Relaxed structures from a DFT study of P(NMe2)3 adsorbed on hydroxylated α-Al2O3(0001), with 15.3 bridging OH per nm²

They can include metastable forms and reference structures, such as a clean host or a free molecule. Learned potentials proposed many of the starting structures, and made any amorphous part.

The free adsorbate (C6H18N3P), relaxed in r2SCAN+rVV10:
28
C6H18N3P
P -0.351 0.659 -0.498
C 1.548 0.28 -2.371
N 1.202 0.159 -0.97
C 2.021 -0.795 -0.25
H 1.454 -0.676 -2.907
H 2.583 0.622 -2.481
H 0.891 1.006 -2.85
H 3.078 -0.515 -0.325
H 1.919 -1.813 -0.653
H 1.741 -0.803 0.802
C 1.049 1.959 1.394
N 0.016 0.953 1.177
C -1.149 1.247 2.002
H 0.709 2.976 1.139
H 1.331 1.956 2.45
H 1.93 1.735 0.797
H -1.916 0.489 1.861
H -0.849 1.251 3.052
H -1.591 2.231 1.774
C -2.335 -0.979 -1.298
N -1.374 -0.676 -0.259
C -1.082 -1.8 0.608
H -2.502 -0.094 -1.913
H -1.996 -1.795 -1.953
H -3.292 -1.282 -0.858
H -0.641 -2.642 0.056
H -0.392 -1.493 1.392
H -2.004 -2.16 1.081

A slab (Al49C6H39N3O84P), relaxed in r2SCAN+rVV10 with the first 35 atoms held:
182
Lattice="12.5758 0 0 -6.2879 10.891 0 0 0 28" pbc="T T F"
Al 0.001 0 5
Al 8.085 1.556 5
Al 3.594 3.112 5
Al -0.897 4.668 5
Al 7.187 6.224 5
Al 2.696 7.78 5
Al -1.796 9.335 5
O 11.002 0.59 5.137
O 1.299 1.069 5.137
O 3.871 1.453 5.137
O 6.511 2.146 5.137
O 9.383 2.625 5.137
O -0.621 3.009 5.137
O 2.019 3.702 5.137
O 4.892 4.181 5.137
O 7.464 4.565 5.137
O -2.472 5.258 5.137
O 0.401 5.737 5.137
O 2.972 6.121 5.137
O 5.612 6.814 5.137
O -4.091 7.293 5.137
O -1.519 7.677 5.137
O 1.121 8.369 5.137
O 3.994 8.848 5.137
O 6.565 9.233 5.137
O -3.37 9.925 5.137
O -0.498 10.404 5.137
O 2.074 10.789 5.137
Al 5.391 1.038 6.002
Al 0.899 2.594 6.002
Al 8.984 4.149 6.002
Al 4.492 5.705 6.002
Al 0.001 7.261 6.002
Al -4.49 8.817 6.002
Al 3.594 10.373 6.002
Al 2.695 0.521 6.281
Al 10.779 2.075 6.281
Al 6.29 3.63 6.281
Al 1.798 5.186 6.281
Al -2.695 6.743 6.281
Al 5.391 8.298 6.281
Al 0.899 9.854 6.28
O 4.275 0.066 7.277
O 6.794 0.556 7.274
O 9.599 0.931 7.281
O -0.22 1.627 7.282
O 2.297 2.117 7.275
O 5.111 2.488 7.276
O 7.872 3.177 7.279
O 10.382 3.674 7.28
O 0.614 4.047 7.279
O 3.381 4.73 7.281
O 5.894 5.225 7.278
O 8.698 5.603 7.282
O -1.117 6.292 7.283
O 1.399 6.781 7.276
O 4.21 7.155 7.279
O 6.968 7.847 7.282
O -3.095 8.34 7.279
O -0.285 8.709 7.278
O 2.481 9.396 7.28
O 4.994 9.894 7.282
O -4.779 10.268 7.281
Al 2.697 7.772 8.146
Al -1.798 9.339 8.148
Al -0.001 0.007 8.156
Al 8.087 1.554 8.154
Al 3.599 3.106 8.152
Al -0.898 4.671 8.152
Al 7.187 6.225 8.154
Al 5.395 1.035 8.609
Al 0.896 2.603 8.611
Al 8.983 4.149 8.611
Al 4.496 5.694 8.611
Al -0.008 7.264 8.609
Al -4.496 8.826 8.611
Al 3.599 10.367 8.611
O -0.677 10.29 9.446
O 8.37 0.094 9.468
O 11.189 0.476 9.475
O 1.113 0.969 9.453
O 3.877 1.684 9.453
O 6.71 2.016 9.46
O 9.199 2.517 9.467
O -0.626 3.254 9.465
O 2.209 3.592 9.463
O 4.719 4.069 9.471
O 7.467 4.772 9.47
O -2.297 5.162 9.475
O 0.216 5.637 9.462
O 2.973 6.333 9.458
O 5.799 6.686 9.47
O 8.283 7.196 9.47
O -1.531 7.912 9.466
O 1.304 8.243 9.469
O 3.811 8.736 9.474
O 6.562 9.453 9.481
O -3.193 9.826 9.47
Al 2.701 0.553 10.39
Al 10.79 2.1 10.377
Al 6.31 3.594 10.39
Al 1.799 5.17 10.384
Al -2.71 6.777 10.382
Al 5.397 8.287 10.38
Al 0.898 9.826 10.397
Al 0.018 0.032 10.729
Al 8.093 1.507 10.731
Al 3.591 3.135 10.73
Al -0.913 4.732 10.725
Al 7.168 6.196 10.73
Al 2.671 7.759 10.712
Al -1.799 9.382 10.712
O 4.092 0.018 11.592
O 6.943 0.408 11.567
H 4.834 0.646 11.619
O 9.649 1.226 11.623
O -0.413 1.578 11.587
O 2.434 2.034 11.573
H 0.351 2.178 11.635
O 5.129 2.634 11.565
O 7.67 3.03 11.634
O 10.469 3.646 11.606
O 0.608 4.219 11.569
O 3.182 4.654 11.629
O 6.064 5.065 11.621
H 3.933 5.271 11.643
O 8.719 5.917 11.632
O -1.327 6.267 11.604
O 1.554 6.637 11.607
H -0.59 6.9 11.649
O 4.225 7.323 11.56
O 6.728 7.725 11.636
O -3.016 8.32 11.602
O -0.292 8.882 11.586
O 2.258 9.253 11.645
O 5.122 9.826 11.635
O -4.746 10.565 11.638
H 8.516 3.495 11.67
H 7.576 8.181 11.696
H 3.073 9.765 11.68
H -4.319 9.725 11.834
H 10.092 0.419 11.899
H 9.146 5.097 11.897
H 2.659 1.67 12.432
H -1.816 3.255 12.436
H 1.96 6.34 12.424
H -2.731 7.927 12.433
H 7.09 0.149 12.485
H 5.282 2.869 12.48
H 0.776 4.46 12.479
H 6.457 4.812 12.46
H 4.406 7.527 12.477
H -0.169 9.238 12.481
H 5.518 9.56 12.47
H 0.997 7.893 13.783
H -2.302 9.936 13.783
H 6.945 2.381 14.04
H 9.008 1.126 14.05
P 0.238 10.286 14.735
C 1.284 7.801 14.831
H 2.334 7.477 14.87
C -2.427 9.963 14.866
C 8.797 0.809 15.082
C 6.759 2.066 15.079
H -3.306 10.581 15.078
H -2.633 8.95 15.242
H 2.956 10.72 15.243
H 5.686 2.031 15.26
H 0.675 7.014 15.297
N 7.364 0.767 15.371
N 1.129 9.075 15.501
N -1.253 10.558 15.484
H 7.201 2.818 15.739
H 9.274 1.523 15.759
C 1.538 9.077 16.89
C -1.398 10.794 16.908
H 2.581 8.749 16.978
H 4.025 0.549 17.091
H 5.778 0.402 17.293
H 1.463 10.084 17.297
H 0.924 8.399 17.498
H -1.553 9.861 17.468

A slab (Al49C6H39N3O84P), relaxed in r2SCAN+rVV10 with the first 35 atoms held:
182
Lattice="12.5758 0 0 -6.2879 10.891 0 0 0 28" pbc="T T F"
Al 0.001 0 5
Al 8.085 1.556 5
Al 3.594 3.112 5
Al -0.897 4.668 5
Al 7.187 6.224 5
Al 2.696 7.78 5
Al -1.796 9.335 5
O 11.002 0.59 5.137
O 1.299 1.069 5.137
O 3.871 1.453 5.137
O 6.511 2.146 5.137
O 9.383 2.625 5.137
O -0.621 3.009 5.137
O 2.019 3.702 5.137
O 4.892 4.181 5.137
O 7.464 4.565 5.137
O -2.472 5.258 5.137
O 0.401 5.737 5.137
O 2.972 6.121 5.137
O 5.612 6.814 5.137
O -4.091 7.293 5.137
O -1.519 7.677 5.137
O 1.121 8.369 5.137
O 3.994 8.848 5.137
O 6.565 9.233 5.137
O -3.37 9.925 5.137
O -0.498 10.404 5.137
O 2.074 10.789 5.137
Al 5.391 1.038 6.002
Al 0.899 2.594 6.002
Al 8.984 4.149 6.002
Al 4.492 5.705 6.002
Al 0.001 7.261 6.002
Al -4.49 8.817 6.002
Al 3.594 10.373 6.002
Al 2.696 0.52 6.28
Al 10.78 2.075 6.28
Al 6.289 3.631 6.281
Al 1.797 5.187 6.281
Al -2.694 6.742 6.28
Al 5.39 8.298 6.281
Al 0.899 9.854 6.28
O 4.275 0.066 7.279
O 6.789 0.559 7.277
O 9.598 0.933 7.278
O -0.216 1.622 7.28
O 2.297 2.116 7.278
O 5.106 2.489 7.279
O 7.868 3.177 7.28
O 10.382 3.671 7.278
O 0.615 4.045 7.279
O 3.377 4.733 7.281
O 5.89 5.227 7.279
O 8.699 5.6 7.279
O -1.114 6.288 7.28
O 1.399 6.782 7.278
O 4.208 7.156 7.279
O 6.97 7.845 7.281
O -3.092 8.338 7.277
O -0.283 8.711 7.277
O 2.479 9.4 7.28
O 4.993 9.894 7.278
O -4.775 10.268 7.278
Al 0.002 -0.001 8.15
Al -0.897 4.666 8.149
Al -1.795 9.334 8.147
Al 8.086 1.554 8.15
Al 3.595 3.11 8.153
Al 7.187 6.222 8.152
Al 2.697 7.777 8.15
Al 5.387 1.039 8.61
Al 0.897 2.594 8.61
Al 8.979 4.15 8.611
Al 4.489 5.705 8.612
Al -0.001 7.261 8.61
Al -4.494 8.817 8.611
Al 3.591 10.373 8.61
O 8.361 0.121 9.461
O 11.186 0.477 9.466
O 1.112 0.964 9.464
O 3.867 1.677 9.461
O 6.694 2.033 9.467
O 9.196 2.52 9.465
O -0.622 3.233 9.464
O 2.2 3.589 9.471
O 4.704 4.075 9.466
O 7.462 4.788 9.465
O -2.289 5.145 9.466
O 0.214 5.632 9.466
O 2.97 6.345 9.463
O 5.796 6.702 9.47
O 8.298 7.187 9.466
O -1.52 7.898 9.46
O 1.305 8.257 9.467
O 3.808 8.744 9.466
O 6.565 9.456 9.465
O -3.189 9.811 9.466
O -0.682 10.297 9.459
Al 2.695 0.518 10.391
Al 10.779 2.073 10.383
Al 6.288 3.63 10.388
Al 1.798 5.185 10.386
Al -2.695 6.74 10.384
Al 5.391 8.298 10.388
Al 0.9 9.852 10.384
Al 12.556 0.02 10.719
Al 8.063 1.576 10.721
Al 3.57 3.125 10.727
Al -0.922 4.688 10.719
Al 7.164 6.244 10.724
Al 2.673 7.8 10.721
Al -1.816 9.351 10.712
O 6.939 0.441 11.605
H 4.83 0.609 11.602
O 9.605 1.099 11.566
O -0.421 1.548 11.618
O 2.453 1.993 11.614
H 0.331 2.167 11.617
O 5.116 2.655 11.563
O 7.662 3.096 11.631
O -2.047 3.555 11.608
O 0.617 4.216 11.582
O 3.172 4.656 11.622
O 6.038 5.112 11.61
H 3.928 5.267 11.643
O 8.706 5.768 11.569
O -1.32 6.209 11.627
O 1.55 6.666 11.612
H -0.568 6.826 11.648
O 4.214 7.324 11.569
O 6.765 7.767 11.631
O -2.94 8.222 11.606
O -0.278 8.878 11.567
O 2.272 9.321 11.627
O 5.143 9.781 11.612
H 3.025 9.936 11.648
O -4.77 10.442 11.58
O -2.206 10.878 11.604
H 8.416 3.71 11.653
H 7.517 8.383 11.653
H 7.335 0.151 12.431
H -1.651 3.271 12.435
H 6.426 4.824 12.44
H 1.955 6.385 12.436
H -2.535 7.928 12.426
H 5.544 9.497 12.436
H 9.771 1.357 12.473
H 2.79 1.721 12.478
H 5.276 2.885 12.478
H 0.745 4.535 12.475
H 8.874 6.029 12.473
H 4.38 7.586 12.474
H -0.119 9.148 12.472
H -4.624 10.751 12.476
H 4.896 0.921 13.727
H -2.885 10.21 13.746
H 0.872 1.984 13.764
H 2.68 3.544 13.763
H -4.105 9.011 14.21
H 6.419 1.613 14.319
C 5.63 0.878 14.528
C -3.181 9.513 14.53
H -0.191 10.769 14.507
H -2.402 8.737 14.61
H 0.975 0.476 14.687
C 1.247 1.532 14.684
N 2.705 1.681 14.737
C 3.048 3.107 14.694
H 4.13 3.232 14.725
H 0.746 2.014 15.539
H 2.619 3.664 15.542
N 5.007 1.151 15.806
N -3.369 10.19 15.796
P 3.367 0.888 16.156
H -4.766 8.851 16.622
H 6.735 1.818 16.787
C 5.93 1.088 16.922
C -3.804 9.321 16.868
H 6.392 0.094 17.023
H -3.081 8.516 17.057
H 5.404 1.317 17.849
H -3.926 9.897 17.785

A slab (Al49C6H39N3O84P), relaxed in r2SCAN+rVV10 with the first 35 atoms held:
182
Lattice="12.5758 0 0 -6.2879 10.891 0 0 0 28" pbc="T T F"
Al 0.001 0 5
Al 8.085 1.556 5
Al 3.594 3.112 5
Al -0.897 4.668 5
Al 7.187 6.224 5
Al 2.696 7.78 5
Al -1.796 9.335 5
O 11.002 0.59 5.137
O 1.299 1.069 5.137
O 3.871 1.453 5.137
O 6.511 2.146 5.137
O 9.383 2.625 5.137
O -0.621 3.009 5.137
O 2.019 3.702 5.137
O 4.892 4.181 5.137
O 7.464 4.565 5.137
O -2.472 5.258 5.137
O 0.401 5.737 5.137
O 2.972 6.121 5.137
O 5.612 6.814 5.137
O -4.091 7.293 5.137
O -1.519 7.677 5.137
O 1.121 8.369 5.137
O 3.994 8.848 5.137
O 6.565 9.233 5.137
O -3.37 9.925 5.137
O -0.498 10.404 5.137
O 2.074 10.789 5.137
Al 5.391 1.038 6.002
Al 0.899 2.594 6.002
Al 8.984 4.149 6.002
Al 4.492 5.705 6.002
Al 0.001 7.261 6.002
Al -4.49 8.817 6.002
Al 3.594 10.373 6.002
Al 2.696 0.519 6.281
Al 10.78 2.075 6.28
Al 6.288 3.631 6.282
Al 1.798 5.187 6.281
Al -2.694 6.743 6.281
Al 5.391 8.299 6.281
Al 0.899 9.854 6.281
O 4.275 0.066 7.281
O 6.789 0.56 7.278
O 9.597 0.933 7.279
O -0.218 1.622 7.279
O 2.297 2.116 7.277
O 5.106 2.489 7.28
O 7.868 3.178 7.282
O 10.382 3.671 7.279
O 0.615 4.045 7.278
O 3.378 4.733 7.281
O 5.891 5.226 7.279
O 8.7 5.601 7.28
O -1.114 6.289 7.281
O 1.4 6.783 7.279
O 4.208 7.157 7.28
O 6.97 7.843 7.28
O -3.092 8.338 7.278
O -0.283 8.712 7.279
O 2.478 9.401 7.282
O 4.991 9.895 7.277
O -4.775 10.267 7.277
Al 0.002 0 8.149
Al 8.085 1.555 8.15
Al 3.593 3.11 8.154
Al -0.896 4.667 8.15
Al 7.187 6.222 8.152
Al 2.697 7.778 8.151
Al -1.796 9.334 8.151
Al 5.384 1.039 8.613
Al 0.896 2.593 8.611
Al 8.98 4.151 8.612
Al 4.489 5.704 8.612
Al -0.001 7.263 8.611
Al -4.494 8.818 8.611
Al 3.591 10.374 8.611
O 8.361 0.122 9.466
O 11.182 0.476 9.47
O 1.108 0.961 9.454
O 3.865 1.676 9.466
O 6.694 2.034 9.47
O 9.197 2.522 9.467
O -0.622 3.234 9.464
O 2.202 3.592 9.465
O 4.704 4.076 9.47
O 7.463 4.789 9.467
O -2.289 5.146 9.47
O 0.214 5.633 9.466
O 2.972 6.345 9.465
O 5.796 6.7 9.47
O 8.299 7.189 9.468
O -1.518 7.9 9.464
O 1.305 8.258 9.47
O 3.806 8.744 9.468
O 6.559 9.452 9.458
O -3.185 9.809 9.467
O -0.682 10.3 9.465
Al 2.688 0.512 10.394
Al 10.783 2.072 10.386
Al 6.287 3.63 10.389
Al 1.799 5.184 10.384
Al -2.692 6.743 10.384
Al 5.389 8.297 10.386
Al 0.901 9.854 10.386
Al 12.56 0.014 10.718
Al 8.062 1.578 10.72
Al 3.568 3.126 10.729
Al -0.92 4.688 10.721
Al 7.165 6.246 10.723
Al 2.673 7.8 10.723
Al -1.817 9.359 10.721
O 6.943 0.444 11.616
H 4.82 0.616 11.628
O 9.602 1.106 11.579
O -0.415 1.544 11.617
O 2.42 2.005 11.584
H 0.35 2.146 11.622
O 5.112 2.653 11.569
O 7.663 3.098 11.632
O -2.043 3.555 11.613
H 8.415 3.715 11.65
O 0.62 4.218 11.571
O 3.17 4.651 11.633
O 6.042 5.112 11.615
O 8.707 5.771 11.573
O -1.317 6.21 11.63
O 1.551 6.666 11.613
H -0.56 6.82 11.646
O 4.214 7.324 11.572
O 6.765 7.769 11.627
O -2.927 8.219 11.623
H 7.506 8.399 11.638
O -0.275 8.88 11.569
O 2.274 9.322 11.632
O 5.146 9.778 11.618
O -4.766 10.433 11.557
O -2.213 10.882 11.621
H 3.925 5.262 11.653
H 3.029 9.934 11.656
H 7.356 0.151 12.431
H -1.638 3.273 12.438
H 6.445 4.818 12.435
H 1.961 6.376 12.432
H -2.481 7.909 12.415
H 5.564 9.495 12.436
H 9.735 1.419 12.474
H 2.662 1.728 12.471
H 5.27 2.9 12.479
H 0.783 4.507 12.469
H 8.868 6.053 12.473
H 4.378 7.605 12.471
H -0.111 9.154 12.471
H -4.627 10.72 12.476
H -4.17 8.828 13.806
H 11.354 0.715 13.898
H 0.074 2.846 13.903
H 4.149 0.83 13.957
P 1.624 0.406 14.731
H 7.45 7.796 14.878
C -4.409 8.624 14.851
C 11.542 0.679 14.982
C 4.177 1.22 14.978
H 4.624 2.222 14.965
C 0.258 2.694 14.977
H 1.214 3.15 15.229
N 0.256 1.277 15.333
H 5.215 10.532 15.307
H -3.493 8.297 15.364
H 10.752 1.232 15.497
N 2.837 1.271 15.533
H -0.531 3.202 15.539
N -4.982 9.807 15.467
H 4.837 0.57 15.569
C 2.789 1.684 16.921
C -5.309 9.644 16.87
H 3.234 2.68 17.034
H 6.551 8.824 16.998
H 1.755 1.729 17.258
H -5.762 10.558 17.253
H -4.421 9.409 17.473
H 3.346 0.995 17.572

A slab (Al49C6H39N3O84P), relaxed in r2SCAN+rVV10 with the first 35 atoms held:
182
Lattice="12.5758 0 0 -6.2879 10.891 0 0 0 28" pbc="T T F"
Al 0.001 0 5
Al 8.085 1.556 5
Al 3.594 3.112 5
Al -0.897 4.668 5
Al 7.187 6.224 5
Al 2.696 7.78 5
Al -1.796 9.335 5
O 11.002 0.59 5.137
O 1.299 1.069 5.137
O 3.871 1.453 5.137
O 6.511 2.146 5.137
O 9.383 2.625 5.137
O -0.621 3.009 5.137
O 2.019 3.702 5.137
O 4.892 4.181 5.137
O 7.464 4.565 5.137
O -2.472 5.258 5.137
O 0.401 5.737 5.137
O 2.972 6.121 5.137
O 5.612 6.814 5.137
O -4.091 7.293 5.137
O -1.519 7.677 5.137
O 1.121 8.369 5.137
O 3.994 8.848 5.137
O 6.565 9.233 5.137
O -3.37 9.925 5.137
O -0.498 10.404 5.137
O 2.074 10.789 5.137
Al 5.391 1.038 6.002
Al 0.899 2.594 6.002
Al 8.984 4.149 6.002
Al 4.492 5.705 6.002
Al 0.001 7.261 6.002
Al -4.49 8.817 6.002
Al 3.594 10.373 6.002
Al 2.695 0.519 6.281
Al 10.78 2.075 6.281
Al 6.289 3.631 6.281
Al 1.797 5.187 6.281
Al -2.694 6.743 6.281
Al 5.39 8.298 6.282
Al 0.899 9.854 6.281
O 4.275 0.066 7.281
O 6.789 0.559 7.279
O 9.598 0.933 7.28
O -0.217 1.621 7.282
O 2.297 2.114 7.278
O 5.107 2.489 7.279
O 7.869 3.177 7.282
O 10.382 3.671 7.279
O 0.614 4.043 7.278
O 3.377 4.733 7.279
O 5.891 5.227 7.279
O 8.699 5.601 7.28
O -1.116 6.289 7.28
O 1.398 6.783 7.277
O 4.208 7.157 7.279
O 6.97 7.845 7.282
O -3.093 8.338 7.279
O -0.285 8.713 7.277
O 2.48 9.401 7.28
O 4.992 9.894 7.28
O -4.775 10.268 7.28
Al 3.593 3.111 8.149
Al -1.794 9.334 8.149
Al 8.087 1.554 8.151
Al -0.896 4.667 8.152
Al 7.187 6.222 8.152
Al 2.695 7.778 8.152
Al -6.287 10.889 8.152
Al 5.388 1.039 8.611
Al 0.895 2.594 8.612
Al 8.981 4.15 8.612
Al 4.487 5.707 8.612
Al -0.001 7.26 8.611
Al -4.496 8.817 8.612
Al 3.591 10.371 8.613
O 8.361 0.122 9.466
O 11.185 0.477 9.472
O 1.111 0.964 9.466
O 3.87 1.677 9.463
O 6.695 2.034 9.471
O 9.197 2.521 9.469
O -0.623 3.23 9.467
O 2.203 3.588 9.466
O 4.708 4.076 9.464
O 7.463 4.789 9.466
O -2.291 5.144 9.472
O 0.208 5.624 9.456
O 2.968 6.344 9.459
O 5.796 6.7 9.472
O 8.299 7.189 9.468
O -1.519 7.901 9.466
O 1.303 8.265 9.46
O 3.806 8.742 9.47
O 6.562 9.455 9.467
O -3.188 9.813 9.468
O -0.685 10.302 9.466
Al 2.694 0.519 10.383
Al 10.781 2.074 10.389
Al 6.29 3.63 10.386
Al 1.793 5.187 10.392
Al -2.692 6.741 10.386
Al 5.387 8.295 10.392
Al 0.9 9.851 10.385
Al 12.553 0.019 10.725
Al 8.064 1.576 10.722
Al 3.573 3.134 10.717
Al -0.916 4.686 10.723
Al 7.165 6.244 10.723
Al 2.667 7.789 10.725
Al -1.821 9.357 10.718
O 6.944 0.442 11.618
H 4.819 0.605 11.648
O 9.604 1.101 11.573
O -0.422 1.541 11.633
O 2.449 1.998 11.608
O 5.113 2.655 11.57
O 7.665 3.097 11.632
O -2.039 3.555 11.62
O 0.621 4.212 11.579
O 3.169 4.652 11.618
O 6.05 5.107 11.62
H 3.898 5.293 11.645
O 8.708 5.77 11.574
O -1.313 6.215 11.626
O 1.516 6.672 11.554
H -0.551 6.821 11.627
O 4.211 7.317 11.569
O 6.764 7.764 11.633
O -2.94 8.222 11.613
O -0.285 8.893 11.583
O 2.272 9.317 11.628
O 5.14 9.777 11.615
H 3.031 9.925 11.648
O -4.768 10.434 11.569
O -2.22 10.879 11.63
H 0.33 2.158 11.657
H 8.419 3.71 11.652
H 7.515 8.381 11.652
H 7.365 0.153 12.431
H 2.856 1.694 12.424
H -1.617 3.264 12.433
H 6.476 4.805 12.425
H -2.523 7.933 12.428
H 5.537 9.483 12.438
H 9.768 1.381 12.473
H 5.277 2.928 12.473
H 0.819 4.5 12.474
H 8.861 6.056 12.474
H 1.681 6.434 12.482
H 4.357 7.553 12.485
H -0.167 9.231 12.471
H -4.602 10.7 12.473
H 3.172 3.377 13.821
H 4.609 5.403 13.915
H -0.797 5.476 13.915
H 1.528 8.401 13.876
P 1.75 5.839 14.741
C 3.016 3.484 14.903
H -1.318 4.108 14.924
C -0.835 5.094 14.938
C 4.391 5.44 14.993
C 1.654 8.521 14.953
H 2.395 9.313 15.111
H 2.048 3.054 15.155
N 3.075 4.887 15.315
H 4.46 6.474 15.326
H 3.793 2.928 15.434
H 0.704 8.859 15.395
H 5.152 4.857 15.518
N 0.499 4.99 15.5
H -1.475 5.765 15.528
N 2.123 7.28 15.543
H 0.045 3.537 16.94
C 0.522 4.521 16.872
C 2.405 7.369 16.963
H 3.154 8.147 17.149
H 1.551 4.43 17.215
H 2.802 6.419 17.319
H -0.019 5.201 17.545
H 1.508 7.621 17.545

The free adsorbate (C6H18N3P), relaxed in r2SCAN+rVV10:
28
C6H18N3P
P -0.06 -0.071 -0.892
C 0.934 -2.576 -0.774
N 0.855 -1.282 -0.131
C 1.194 -1.308 1.277
H 0.264 -3.313 -0.309
H 1.955 -2.972 -0.715
H 0.662 -2.48 -1.826
H 2.206 -1.707 1.415
H 0.506 -1.941 1.855
H 1.166 -0.298 1.682
C 2.183 1.355 -0.499
N 0.758 1.294 -0.191
C 0.131 2.58 -0.473
H 2.662 0.406 -0.269
H 2.376 1.592 -1.557
H 2.644 2.137 0.109
H -0.928 2.547 -0.228
H 0.609 3.349 0.137
H 0.231 2.876 -1.529
C -2.721 -0.443 -0.714
N -1.549 0.151 -0.104
C -1.707 0.415 1.313
H -3.582 0.227 -0.618
H -2.534 -0.617 -1.774
H -2.992 -1.402 -0.248
H -2.562 1.081 1.477
H -1.887 -0.505 1.886
H -0.813 0.902 1.699
